Relaxed structures: Ga3La on amorphous SiO2

The learned potential PET-MAD made the oxide and the electrode by melting and quenching. DFT then relaxed the atoms toward forces of 0.1 eV/Å.

A periodic stack of oxide and electrode (Ga39La13O68Si34), relaxed in r2SCAN:
154
Lattice="10.5 0 0 0 10.5 0 0 0 26.0665" pbc="T T T"
Si 7.284 8.786 0.022
O 2.297 7.051 0.089
O 6.781 7.265 0.26
O 5.211 5.101 0.492
Si 3.356 8.166 0.589
Si 4.997 3.55 0.901
O 6.488 2.928 1.028
O 9.146 3.668 0.973
Si 0.065 4.469 1.089
Si 5.761 6.45 1.208
O 1.381 3.548 1.319
O 7.065 9.695 1.336
O 4.494 7.419 1.46
O 2.689 9.286 1.526
Si 7.926 2.954 1.791
O 8.361 1.429 2.031
O 2.372 1.328 2.167
O 4.009 3.468 2.192
Si 2.47 2.924 2.342
O 10.398 5.449 2.363
Si 7.9 10.454 2.486
O 6.565 6.043 2.556
Si 2.515 10.324 2.736
O 9.222 9.588 2.768
O 7.641 3.709 3.204
O 1.21 9.892 3.563
O 6.978 0.069 3.797
O 2.076 3.385 3.835
Si 7.22 5.173 3.757
Si 10.166 6.035 3.845
O 0.013 7.59 3.809
O 3.762 10.325 3.771
Si 10.318 9.166 3.866
O 8.609 5.833 4.306
O 4.735 7.312 4.53
O 10.394 1.62 4.847
O 6.089 5.05 4.934
O 0.735 5.39 4.877
Si 1.961 4.369 5.11
O 9.796 9.592 5.346
Si 6.685 0.087 5.383
Si 3.826 0.166 5.36
O 3.398 5.071 5.393
Si 4.78 5.906 5.397
O 5.276 0.877 5.628
O 2.533 1.038 5.745
Si 9.569 0.597 5.888
Si 1.139 1.816 5.934
Si 5.034 8.197 5.904
O 6.428 9.039 5.869
O 7.979 0.791 6.1
O 3.842 9.256 6.178
O 1.498 3.344 6.289
O 5.026 6.795 6.806
O 0.174 1.029 7.07
La 8.614 5.434 8.945
Ga 1.28 4.638 9.434
La 0.491 1.636 9.516
Ga 0.713 7.142 9.5
Ga 3.453 3.183 9.833
Ga 2.113 9.419 9.833
Ga 8.003 2.553 9.897
Ga 8.616 10.205 9.871
Ga 5.943 4.036 9.957
La 4.047 6.489 10.087
Ga 7.314 7.85 10.386
Ga 5.846 1.905 11.425
Ga 9.885 4.027 11.458
Ga 9.431 6.734 11.539
Ga 3.126 1.375 11.662
Ga 6.873 10.086 11.735
Ga 3.695 9.167 11.867
Ga 0.864 0.205 12.028
Ga 1.944 5.011 11.956
Ga 1.5 7.674 12.024
Ga 8.958 1.516 12.296
Ga 4.294 3.93 12.44
Ga 5.722 7.771 12.389
La 7.326 4.566 13.32
La 9.292 9.057 13.682
Ga 0.075 5.925 13.884
Ga 1.968 9.711 14.029
La 5.068 0.415 14.115
La 1.051 2.733 14.111
La 3.476 6.699 14.33
Ga 6.59 7.697 14.665
Ga 8.542 1.485 14.972
Ga 4.246 3.483 15.011
Ga 6.453 2.528 16.05
Ga 5.895 5.218 16.039
Ga 0.894 8.136 16.055
Ga 3.065 9.549 16.222
Ga 7.551 9.756 16.242
Ga 1.176 5.447 16.369
Ga 9.55 3.387 16.604
La 8.716 6.626 16.551
Ga 3.003 1.9 16.667
Ga 5.292 8.238 16.733
Ga 3.482 4.805 17.192
La 0.132 0.357 17.341
Ga 5.109 0.329 17.542
Ga 7.489 4.239 17.98
Ga 7.76 1.62 18.241
Ga 5.57 6.119 18.541
La 2.719 7.823 18.731
O 9.053 7.147 18.988
La 5.004 2.88 19.155
Si 10.13 8.555 19.185
La 7.048 9.204 19.292
O 0.755 2.108 19.644
O 2.002 10.19 19.57
O 0.03 4.749 19.75
Si 9.906 6.207 20.052
O 0.647 7.282 20.088
Si 1.585 0.906 20.456
Si 0.069 3.321 20.492
O 9.392 8.966 20.74
O 9.084 2.941 20.922
O 2.812 1.817 21.167
O 8.943 6.062 21.353
O 6.491 2.763 21.458
O 0.503 0.48 21.64
O 3.578 7.02 21.572
O 8.266 0.517 21.672
Si 8.009 2.095 21.719
O 6.509 7.314 21.751
Si 9.644 10.123 21.822
O 0.923 3.473 21.892
O 3.37 4.38 21.951
Si 2.444 3.043 22.19
Si 7.75 6.401 22.367
Si 4.995 7.471 22.353
Si 3.332 5.813 22.724
O 7.058 5.051 22.906
O 4.846 8.986 22.879
Si 6.642 3.516 22.957
O 7.946 2.595 23.308
O 9.645 9.546 23.321
O 4.704 6.308 23.501
O 8.37 7.213 23.611
O 2.766 2.553 23.698
O 5.314 3.271 23.794
O 2.107 5.802 23.777
O 4.605 0.722 24.183
Si 9.434 8.256 24.244
Si 4.953 9.664 24.348
Si 4.2 2.257 24.386
O 0.365 7.57 24.46
O 6.46 9.479 24.883
Si 1.293 6.411 25.06
O 3.939 8.931 25.358
O 8.84 8.731 25.674
O 0.366 5.3 25.793
O 4.135 2.657 25.933

A periodic stack of oxide and electrode (Ga39La13O68Si34), relaxed in r2SCAN:
154
Lattice="10.5 0 0 0 10.5 0 0 0 27.5584" pbc="T T T"
O 5.555 1.797 0.012
O 8.71 8.903 0.575
Si 10.078 8.042 0.817
Si 7.217 9.32 1.017
O 3.455 0.702 1.071
Si 6.17 1.726 1.499
O 7.01 0.345 1.647
O 0.504 9.113 1.555
O 10.212 6.693 1.748
O 6.786 3.193 1.986
O 6.924 8.123 2.046
O 1.313 0.863 2.303
O 2.354 6.485 2.337
O 4.503 4.805 2.376
Si 2.915 1.159 2.554
O 4.89 2.029 2.596
Si 0.811 6.125 2.816
Si 0.398 10.153 2.756
Si 5.442 3.591 2.888
O 0.742 4.512 2.993
Si 3.741 6.084 3.087
O 9.43 0.228 3.235
O 4.835 7.264 3.246
O 2.557 2.624 3.254
Si 6.356 7.766 3.473
O 3.471 0.058 3.64
Si 1.209 3.271 3.935
O 0.997 9.42 4.061
O 10.342 2.441 4.263
O 0.471 6.739 4.275
O 7.277 6.695 4.298
O 6.477 9.151 4.327
O 5.732 3.889 4.441
Si 9.373 1.173 4.581
O 3.293 5.748 4.591
O 7.811 1.571 4.961
Si 3.764 0.039 5.231
O 4.925 1.217 5.363
O 1.804 3.718 5.39
Si 0.889 9.82 5.622
O 10.102 0.324 5.786
Si 6.458 1.447 5.905
Si 2.681 4.986 5.869
Si 7.633 6.588 5.901
Si 0.333 6.878 5.88
O 4.509 9.231 5.909
Si 6.133 9.153 5.906
O 2.305 0.081 5.986
Si 5.648 4.194 6.024
O 9.238 6.481 6.196
O 6.743 5.324 6.44
O 0.612 8.406 6.368
O 4.124 4.496 6.581
O 1.535 5.955 6.56
O 6.944 7.926 6.585
O 6.714 0.003 6.674
O 6.261 2.839 6.749
La 6.533 9.654 9.185
La 5.806 4.08 9.413
Ga 4.833 7.193 9.59
Ga 4.162 1.282 9.83
Ga 9.525 8.316 9.844
Ga 8.58 2.476 10.052
Ga 1.47 7.784 10.25
La 10.304 5.034 10.372
La 1.03 0.731 10.461
Ga 3.148 5.66 10.639
Ga 7.402 7.144 10.563
Ga 3.684 9.283 10.56
Ga 2.84 3.175 10.721
Ga 6.391 1.603 11.139
Ga 8.782 0.056 11.162
Ga 7.575 5.035 11.876
Ga 6.655 9.722 12.198
Ga 5.157 3.633 12.288
Ga 2.042 9.06 12.535
Ga 1.61 6.459 12.649
La 5.014 7.147 12.96
La 9.395 8.204 13.154
Ga 0.704 0.623 13.443
La 4.252 0.72 13.405
Ga 9.917 5.013 13.444
La 8.399 2.207 13.502
La 2.086 3.608 13.897
Ga 7.449 5.378 14.34
Ga 6.908 9.678 14.634
Ga 5.621 3.533 14.817
Ga 2.584 8.618 14.952
Ga 1.124 6.405 15.297
Ga 9.312 10.349 15.454
Ga 4.028 5.719 15.758
Ga 7.314 7.407 15.806
Ga 2.105 0.522 15.908
Ga 0.1 2.237 15.862
Ga 6.411 1.288 16.034
Ga 4.937 8.748 16.033
Ga 3.777 2.66 16.389
Ga 9.975 8.031 16.405
La 9.061 4.858 16.807
Ga 1.942 4.661 17.176
Ga 5.635 4.233 17.555
Ga 4.342 0.383 17.749
Ga 8.885 1.575 17.682
Ga 0.151 10.074 17.786
Ga 5.598 6.778 17.878
La 2.509 8.024 18.022
La 7.162 9.488 18.581
La 1.609 1.991 18.739
Ga 6.314 2.06 18.733
Si 1.072 9.135 20.338
O 8.407 10.092 20.345
O 1.103 0.344 20.701
O 7.864 7.686 21.044
O 2.646 8.844 20.977
Si 8.812 9.028 21.434
O 3.511 6.409 21.456
O 5.278 8.282 21.532
O 10.404 8.666 21.452
O 6.036 5.714 21.612
O 1.728 2.528 21.794
Si 3.681 7.994 21.831
Si 6.533 7.253 21.852
O 3.948 3.92 22.048
Si 1.22 1.006 22.155
Si 4.555 5.407 22.206
Si 2.56 3.527 22.786
O 8.372 9.44 22.958
O 2.15 0.19 23.249
O 10.42 0.933 23.171
O 1.692 4.837 23.224
O 6.861 7.387 23.442
O 3.407 8.103 23.437
O 4.598 5.807 23.798
O 2.878 2.724 24.145
Si 7.593 8.658 24.123
Si 0.881 0.189 24.317
Si 3.847 7.029 24.575
Si 1.381 5.404 24.732
O 0.137 6.449 24.652
O 0.498 9.22 24.843
O 6.471 9.588 24.841
O 8.657 8.114 25.217
O 2.597 6.311 25.312
Si 10.243 7.867 25.365
O 1.109 1.277 25.513
Si 2.039 2.625 25.529
O 1.226 4.047 25.661
O 4.671 7.849 25.7
Si 5.37 9.283 25.991
O 4.269 10.479 26.164
O 3.136 2.4 26.688
O 0.119 7.657 26.919
Si 4.071 1.198 27.225
O 6.163 9.186 27.388
